Relaxed structures: Cmc21 Cs2Se3(110) on I-42d CuInSe2(101)

2 cells of Cs2Se3(110) on 3 of CuInSe2(101), with [1-10] along [11-1]; the film is strained by +1.7% and −3.0% in the plane and +0.3% along its normal. The learned potential PET-MAD placed the film on the substrate, for up to three pairs of terminations. DFT then relaxed up to 6 Å on each side of the interface, with the rest of the substrate held and the rest of the film rigid, and the same atoms of each slab alone.

The interface (32 Cs, 30 Cu, 30 In and 108 Se atoms), relaxed in r2SCAN+rVV10:
200
Lattice="-2.893 6.4874 0 -14.4651 -6.4874 0 0 0 64.8" pbc="T T F"
Se -12.857 -4.429 6.519
Se -9.964 2.059 6.519
Se -4.178 2.059 6.519
Cu -14.464 -5.808 7.293
Cu -11.571 0.68 7.293
Cu -5.785 0.68 7.293
Cu -14.17 -3.112 7.888
Cu -8.384 -3.112 7.888
Cu -5.491 3.376 7.888
Se -13.161 -0.758 8.067
Se -7.375 -0.758 8.067
Se -4.482 5.729 8.067
In -11.69 -5.101 8.711
In -8.797 1.387 8.711
In -3.011 1.387 8.711
Se -15.82 -3.203 9.526
Se -10.034 -3.203 9.526
Se -7.141 3.284 9.526
In -11.594 -1.179 10.115
In -5.808 -1.179 10.115
In -2.915 5.309 10.115
Se -13.01 -5.686 10.917
Se -10.117 0.802 10.917
Se -4.331 0.802 10.917
Cu -14.465 -3.834 11.409
Cu -8.679 -3.834 11.409
Cu -5.786 2.654 11.409
Se -13.193 -1.889 12.057
Se -7.407 -1.889 12.057
Se -4.514 4.598 12.057
Cu -14.465 0.055 12.704
Cu -8.679 0.055 12.704
Cu -2.893 0.055 12.704
Se -13.019 1.922 13.195
Se -7.233 1.922 13.195
Se -1.447 1.921 13.195
In -11.572 -2.544 13.999
In -5.786 -2.544 13.999
In -2.893 3.944 13.999
Se -15.737 -0.599 14.646
Se -9.951 -0.599 14.646
Se -4.165 -0.599 14.646
In -14.465 -5.142 15.293
In -11.572 1.345 15.293
In -5.786 1.345 15.293
Se -13.019 -3.12 16.097
Se -7.233 -3.12 16.097
Se -4.34 3.368 16.097
Cu -14.465 -1.253 16.588
Cu -8.679 -1.253 16.588
Cu -2.893 -1.253 16.588
Se -13.193 0.691 17.235
Se -7.407 0.691 17.235
Se -1.621 0.691 17.235
Cu -11.572 -3.852 17.883
Cu -8.679 2.635 17.883
Cu -2.893 2.635 17.883
Se -15.912 -1.986 18.374
Se -10.126 -1.986 18.374
Se -7.233 4.502 18.374
In -14.465 -6.451 19.177
In -11.572 0.037 19.177
In -5.786 0.037 19.177
Se -12.844 -4.506 19.825
Se -9.951 1.981 19.825
Se -4.165 1.981 19.825
In -14.465 -2.562 20.472
In -8.679 -2.562 20.472
In -5.786 3.926 20.472
Se -13.019 -0.54 21.276
Se -7.233 -0.54 21.276
Se -1.447 -0.54 21.276
Cu -11.572 -5.16 21.767
Cu -8.679 1.327 21.767
Cu -2.893 1.327 21.767
Se -10.3 -3.216 22.414
Se -7.407 3.271 22.414
Se -1.621 3.271 22.414
Cu -11.572 -1.272 23.062
Cu -5.786 -1.272 23.062
Cu -2.893 5.216 23.062
Se -15.912 0.595 23.553
Se -10.126 0.595 23.553
Se -4.34 0.595 23.553
In -14.465 -3.87 24.356
In -8.679 -3.87 24.356
In -5.786 2.617 24.356
Se -12.844 -1.926 25.004
Se -7.058 -1.926 25.004
Se -4.165 4.561 25.004
In -14.465 0.018 25.651
In -8.679 0.018 25.651
In -2.893 0.018 25.651
Se -10.141 -4.434 26.437
Se -7.242 2.038 26.445
Se -1.429 2.03 26.47
Cu -5.764 -2.565 26.926
Cu -11.591 -2.581 26.964
Cu -2.902 3.898 27.023
Se -16.093 -0.605 27.588
Se -10.339 -0.611 27.569
Se -4.492 -0.641 27.599
Cu -11.55 1.38 28.209
Cu -5.97 1.142 28.287
Cu -14.536 -5.151 28.389
Se -7.271 -3.2 28.674
Se -4.485 3.054 28.663
Se -12.989 -3.322 28.782
In -2.846 -1.269 29.535
In -14.381 -1.187 29.497
In -8.789 -1.252 29.576
In -2.177 2.748 29.761
Se -12.738 0.655 30.161
Se -7.243 0.716 30.249
Se -1.153 0.493 30.385
In -8.694 2.845 30.773
In -11.497 -3.982 30.876
Se -15.92 -1.973 31.423
Se -4.19 -1.789 31.64
Se -9.945 -2.098 31.707
Cs -4.892 1.909 32.525
Se -10.093 2.552 32.938
Se -13.053 -4.405 33.045
Cs -12.775 -0.779 33.332
Se -8.184 1.631 34.031
Se -16.059 0.001 34.257
Cs -2.348 -0.613 34.85
Cs -9.86 -3.641 35.139
Se -3.063 3.014 35.382
Se -10.355 -0.1 35.683
Se -7.415 2.984 35.799
Se -14.76 0.036 36.219
Cs -6.874 -0.71 36.341
Cs -14.172 -3.686 36.419
Se -4.044 1.782 37.17
Se -11.39 -1.397 37.407
Se -9.422 -2.263 38.445
Se -2.189 0.981 38.445
Cs -9.763 1.473 38.597
Cs -2.531 4.717 38.597
Cs -13.97 1.169 39.579
Cs -6.738 4.412 39.579
Se -13.622 -2.568 39.742
Se -6.39 0.676 39.742
Se -14.241 -4.505 40.99
Se -7.008 -1.261 40.99
Cs -10.736 -1.687 41.745
Cs -3.504 1.557 41.745
Se -11.334 2.019 41.931
Se -4.101 5.263 41.931
Se -12.71 -4.563 42.82
Se -5.477 -1.319 42.82
Cs -15.083 -1.66 42.999
Cs -7.85 1.584 42.999
Se -12.301 0.842 43.766
Se -5.069 4.086 43.766
Se -10.439 0.018 45.007
Se -3.206 3.262 45.007
Cs -7.888 -2.733 45.158
Cs -0.655 0.511 45.158
Cs -12.095 -3.038 46.141
Cs -4.862 0.206 46.141
Se -14.64 -0.287 46.304
Se -7.407 2.957 46.304
Se -15.258 -2.224 47.552
Se -8.026 1.02 47.552
Cs -11.754 0.595 48.307
Cs -4.521 3.838 48.307
Se -9.458 -2.187 48.493
Se -2.226 1.057 48.493
Se -13.727 -2.282 49.382
Se -6.494 0.962 49.382
Cs -13.207 -5.866 49.561
Cs -5.974 -2.622 49.561
Se -10.426 -3.364 50.328
Se -3.193 -0.12 50.328
Se -11.456 2.3 51.569
Se -4.224 5.543 51.569
Cs -8.905 -0.452 51.72
Cs -1.673 2.792 51.72
Cs -13.112 -0.756 52.703
Cs -5.88 2.488 52.703
Se -12.764 -4.493 52.865
Se -5.532 -1.249 52.865
Se -16.299 0.041 54.095
Se -9.066 3.285 54.095
Cs -9.848 -3.663 54.928
Cs -2.615 -0.419 54.928
Se -10.356 0.069 54.979
Se -3.123 3.313 54.979
Se -14.799 -0.022 55.948
Se -7.567 3.222 55.948
Cs -14.113 -3.583 56.172
Cs -6.881 -0.34 56.172
Se -11.355 -1.065 56.815
Se -4.123 2.179 56.815
Se -9.584 -1.721 58.246
Se -2.352 1.523 58.246
Cs -10.147 1.886 58.211
Cs -2.915 5.13 58.211

The strained slab of Cmc21 Cs2Se3(110) alone (32 Cs and 48 Se atoms), relaxed in r2SCAN+rVV10:
80
Lattice="-2.893 6.4874 0 -14.4651 -6.4874 0 0 0 38.4" pbc="T T F"
Se -12.469 -4.977 6.607
Se -5.236 -1.734 6.607
Cs -13.043 -1.315 6.641
Cs -5.811 1.929 6.641
Se -16.056 -0.248 8.032
Se -8.824 2.996 8.032
Cs -9.641 -3.881 8.689
Cs -2.409 -0.638 8.689
Se -10.349 -0.285 8.921
Se -3.116 2.958 8.921
Cs -14.083 -3.882 9.932
Cs -6.851 -0.638 9.932
Se -14.543 -0.27 9.867
Se -7.31 2.974 9.867
Se -11.305 -1.446 10.772
Se -4.072 1.798 10.772
Se -9.415 -2.266 11.993
Se -2.183 0.977 11.993
Cs -9.757 1.47 12.144
Cs -2.525 4.713 12.144
Cs -13.964 1.165 13.127
Cs -6.732 4.409 13.127
Se -13.616 -2.571 13.29
Se -6.384 0.672 13.29
Se -14.235 -4.508 14.538
Se -7.002 -1.265 14.538
Cs -10.73 -1.69 15.293
Cs -3.497 1.554 15.293
Se -11.328 2.016 15.479
Se -4.095 5.259 15.479
Se -12.703 -4.566 16.368
Se -5.471 -1.323 16.368
Cs -15.076 -1.663 16.547
Cs -7.844 1.58 16.547
Se -12.295 0.839 17.314
Se -5.063 4.082 17.314
Se -10.433 0.015 18.555
Se -3.2 3.259 18.555
Cs -7.882 -2.736 18.706
Cs -0.649 0.507 18.706
Cs -12.089 -3.041 19.689
Cs -4.856 0.203 19.689
Se -14.634 -0.29 19.851
Se -7.401 2.954 19.851
Se -15.252 -2.227 21.1
Se -8.019 1.017 21.1
Cs -11.747 0.591 21.855
Cs -4.515 3.835 21.855
Se -9.452 -2.191 22.04
Se -2.22 1.053 22.04
Se -13.721 -2.285 22.929
Se -6.488 0.959 22.929
Cs -13.201 -5.87 23.109
Cs -5.968 -2.626 23.109
Se -10.42 -3.367 23.876
Se -3.187 -0.124 23.876
Se -11.45 2.296 25.116
Se -4.217 5.54 25.116
Cs -8.899 -0.455 25.268
Cs -1.666 2.789 25.268
Cs -13.106 -0.76 26.25
Cs -5.873 2.484 26.25
Se -12.758 -4.496 26.413
Se -5.525 -1.253 26.413
Se -16.293 0.038 27.643
Se -9.06 3.282 27.643
Cs -9.842 -3.666 28.476
Cs -2.609 -0.422 28.476
Se -10.35 0.066 28.527
Se -3.117 3.309 28.527
Se -14.793 -0.025 29.495
Se -7.56 3.219 29.495
Cs -14.107 -3.587 29.719
Cs -6.874 -0.343 29.719
Se -11.349 -1.068 30.363
Se -4.117 2.175 30.363
Se -9.578 -1.724 31.793
Se -2.345 1.52 31.793
Cs -10.141 1.883 31.759
Cs -2.908 5.126 31.759

The interface (32 Cs, 30 Cu, 30 In and 108 Se atoms), relaxed in r2SCAN+rVV10:
200
Lattice="-2.893 6.4874 0 -14.4651 -6.4874 0 0 0 64.8" pbc="T T F"
Se -13.08 -0.687 6.595
Se -7.294 -0.687 6.595
Se -4.401 5.8 6.595
Se -15.65 -3.128 7.763
Se -9.864 -3.128 7.763
Se -6.971 3.359 7.763
In -14.028 1.174 7.971
In -8.242 1.174 7.971
In -2.456 1.174 7.971
In -11.549 -1.331 8.537
In -5.763 -1.331 8.537
In -2.87 5.156 8.537
Se -13.145 -5.708 9.498
Se -10.252 0.78 9.498
Se -4.466 0.78 9.498
Cu -14.609 -3.773 9.82
Cu -8.823 -3.773 9.82
Cu -5.93 2.715 9.82
Se -13.173 -1.92 10.533
Se -7.387 -1.92 10.533
Se -4.494 4.567 10.533
Cu -14.447 0.029 11.162
Cu -8.661 0.029 11.162
Cu -2.875 0.029 11.162
Se -13.031 1.921 11.689
Se -7.245 1.921 11.689
Se -1.458 1.921 11.689
In -11.572 -2.544 12.484
In -5.786 -2.544 12.484
In -2.893 3.944 12.484
Se -15.737 -0.599 13.131
Se -9.951 -0.599 13.131
Se -4.165 -0.599 13.131
In -14.465 -5.142 13.779
In -11.572 1.345 13.779
In -5.786 1.345 13.779
Se -13.019 -3.12 14.582
Se -7.233 -3.12 14.582
Se -4.34 3.368 14.582
Cu -14.465 -1.253 15.073
Cu -8.679 -1.253 15.073
Cu -2.893 -1.253 15.073
Se -13.193 0.691 15.721
Se -7.407 0.691 15.721
Se -1.621 0.691 15.721
Cu -11.572 -3.852 16.368
Cu -8.679 2.635 16.368
Cu -2.893 2.635 16.368
Se -15.912 -1.986 16.859
Se -10.126 -1.986 16.859
Se -7.233 4.502 16.859
In -14.465 -6.451 17.663
In -11.572 0.037 17.663
In -5.786 0.037 17.663
Se -12.844 -4.506 18.31
Se -9.951 1.981 18.31
Se -4.165 1.981 18.31
In -14.465 -2.562 18.957
In -8.679 -2.562 18.957
In -5.786 3.926 18.957
Se -13.019 -0.54 19.761
Se -7.233 -0.54 19.761
Se -1.447 -0.54 19.761
Cu -11.572 -5.16 20.252
Cu -8.679 1.327 20.252
Cu -2.893 1.327 20.252
Se -10.3 -3.216 20.899
Se -7.407 3.271 20.899
Se -1.621 3.271 20.899
Cu -11.572 -1.272 21.547
Cu -5.786 -1.272 21.547
Cu -2.893 5.216 21.547
Se -15.912 0.595 22.038
Se -10.126 0.595 22.038
Se -4.34 0.595 22.038
In -14.465 -3.87 22.842
In -8.679 -3.87 22.842
In -5.786 2.617 22.842
Se -12.844 -1.926 23.489
Se -7.058 -1.926 23.489
Se -4.165 4.561 23.489
In -14.465 0.018 24.136
In -8.679 0.018 24.136
In -2.893 0.018 24.136
Se -10.126 -4.447 24.94
Se -7.233 2.041 24.94
Se -1.447 2.041 24.94
Cu -11.572 -2.58 25.431
Cu -5.786 -2.58 25.431
Cu -2.893 3.907 25.431
Se -16.086 -0.636 26.078
Se -10.3 -0.636 26.078
Se -4.514 -0.636 26.078
Cu -14.479 -5.203 26.709
Cu -5.794 1.304 26.744
Cu -11.598 1.299 26.774
Se -13.039 -3.342 27.164
Se -10.098 3.141 27.223
Se -4.349 3.184 27.205
In -14.409 -1.277 27.966
In -8.632 -1.296 27.972
In -5.819 5.172 28.031
Se -1.31 0.658 28.625
Se -7.075 0.691 28.699
Se -12.841 0.637 28.758
In -11.748 -4.006 29.334
In -2.829 2.694 29.271
In -8.804 2.539 29.451
Se -10.32 -1.823 29.924
Cu -14.016 -6.122 30.139
Se -15.849 -1.754 30.09
Se -4.442 -1.825 30.109
Cu -5.366 0.497 30.305
Cu -8.732 -3.317 30.525
Cu -11.819 -0.09 30.94
Cu -6.186 2.996 31.341
Cu -13.878 -2.229 31.39
Se -10.214 1.695 31.439
Se -4.051 2.084 31.409
Se -13.095 -4.462 31.464
Se -13.239 -0.519 32.838
Cs -2.718 -0.505 33.197
Se -7.203 2.492 33.343
Cs -10.231 -3.285 33.411
Se -6.096 0.618 34.32
Se -13.334 -2.372 34.55
Cs -2.48 3.861 34.716
Cs -9.822 0.76 34.972
Se -14.694 -5.459 35.281
Se -7.665 -2.125 35.545
Se -4.542 1.143 36.051
Se -11.832 -2.095 36.331
Cs -14.241 0.641 36.379
Cs -7.035 3.876 36.498
Se -1.233 -0.181 37.077
Se -8.601 -3.467 37.274
Se -16.776 -1.006 38.398
Se -9.544 2.238 38.398
Cs -14.225 -3.757 38.549
Cs -6.993 -0.513 38.549
Cs -11.2 -0.818 39.532
Cs -3.967 2.426 39.532
Se -10.852 -4.555 39.695
Se -3.619 -1.311 39.695
Se -14.363 -0.004 40.943
Se -7.131 3.24 40.943
Cs -10.859 2.814 41.698
Cs -3.626 6.058 41.698
Se -15.796 -3.211 41.884
Se -8.563 0.032 41.884
Se -12.832 -0.062 42.773
Se -5.599 3.181 42.773
Cs -12.312 -3.647 42.952
Cs -5.079 -0.403 42.952
Se -9.531 -1.145 43.719
Se -2.298 2.099 43.719
Se -14.901 -5.212 44.96
Se -7.668 -1.968 44.96
Cs -15.243 -1.476 45.111
Cs -8.01 1.768 45.111
Cs -12.217 1.463 46.094
Cs -4.984 4.707 46.094
Se -11.869 -2.273 46.256
Se -4.637 0.97 46.256
Se -12.488 -4.21 47.505
Se -5.255 -0.967 47.505
Cs -8.983 -1.392 48.26
Cs -1.75 1.852 48.26
Se -16.813 -0.93 48.445
Se -9.581 2.314 48.445
Se -10.956 -4.268 49.334
Se -3.724 -1.025 49.334
Cs -13.329 -1.365 49.514
Cs -6.097 1.878 49.514
Se -10.548 1.137 50.281
Se -3.315 4.38 50.281
Se -15.918 -2.931 51.521
Se -8.686 0.313 51.521
Cs -13.367 -5.682 51.673
Cs -6.134 -2.438 51.673
Cs -10.341 -2.743 52.655
Cs -3.109 0.501 52.655
Se -12.886 0.008 52.818
Se -5.654 3.252 52.818
Se -13.528 -1.945 54.048
Se -6.296 1.298 54.048
Se -14.818 -5.161 54.932
Se -7.585 -1.917 54.932
Cs -9.97 0.838 54.881
Cs -2.738 4.082 54.881
Se -12.028 -2.008 55.901
Se -4.796 1.236 55.901
Cs -14.235 0.917 56.124
Cs -7.003 4.161 56.124
Se -8.585 -3.051 56.768
Se -1.352 0.192 56.768
Cs -14.609 -3.344 58.164
Se -16.939 -0.463 58.198
Cs -7.376 -0.101 58.164
Se -9.706 2.78 58.198
